Computed properties of Pt2NiAgGa4 (Pm)

Pt2NiAgGa4 was built from PtAuGa2 (Pmc21; itself a constructed crystal) by replacing 50% of the Au by Ag in an ordered pattern, then replacing Au by Ni.

The geometry is from PBEsol (420 eV cutoff) under symmetry constraints. Single-point runs followed with the hybrid HSE12s. Values from the hybrid HSE06 follow a separate relaxation.

Computing times, on virtual CPUs of a shared Intel Xeon server
Method | k-points | One run
PBEsol | 10×6×6 | 3.4 min on 1 CPU
HSE12s | 8×5×5 | 3.4 min on 4 CPUs
HSE06 | 8×5×5 | 3.5 min on 4 CPUs
One run is the wall time to compute the 8-atom cell from scratch, at fixed geometry with those k-points, plus any analysis of its bands, orbitals and charges, which differs between methods.

The cell's proportions changed by 35% as it relaxed. The properties listed below are for a state with no moment on Ni. HSE06 tends to make a metal's bands too wide and its moments too large, so a GGA is often nearer to measurement. HSE12s tends to make a metal's bands too wide and its moments too large, so a GGA is often nearer to measurement. HSE12s is a refit of the screened hybrid HSE06, with more exact exchange of half the range. The density of states is a broadened average over interpolated bands, and can be 20% or more from the value at the Fermi level itself.

The crystal is monoclinic (Pm). Its primitive cell in JSON:
{"lattice_angstrom": [[0.0, 0.0, -4.0339], [-5.533, -0.0342, 0.0], [0.0246, 5.4301, 0.0]], "species": ["Ga", "Ga", "Ga", "Ga", "Pt", "Pt", "Ag", "Ni"], "fractional": [[0.0, 0.3828, 0.6355], [0.0, 0.6212, 0.1791], [0.5, 0.141, 0.3384], [0.5, 0.8693, 0.8131], [0.0, 0.0627, 0.0207], [0.0, 0.9263, 0.5201], [0.5, 0.4215, 0.9566], [0.5, 0.575, 0.4671]]}

At 0 K, PBEsol finds no imaginary vibration at the zone centre.

Property | Method and value
Formation energy (eV/atom) | PBEsol gives −0.390, HSE06 gives −0.455
Volume per atom (Å³) | PBEsol gives 15.15, HSE06 gives 15.50
Density of states at E_F (states/eV per atom) | PBEsol gives 0.33, HSE06 gives 0.23, HSE12s gives 0.23
Highest phonon at Γ (cm⁻¹) | PBEsol gives 223

It has no band gap in PBEsol. It has none in HSE12s or HSE06 either. r2SCAN in a DFT program has no result, as it relaxes the crystal to another structure. The machine-learned potential MACE-MPA-0 has no result, as it relaxes the crystal to another structure.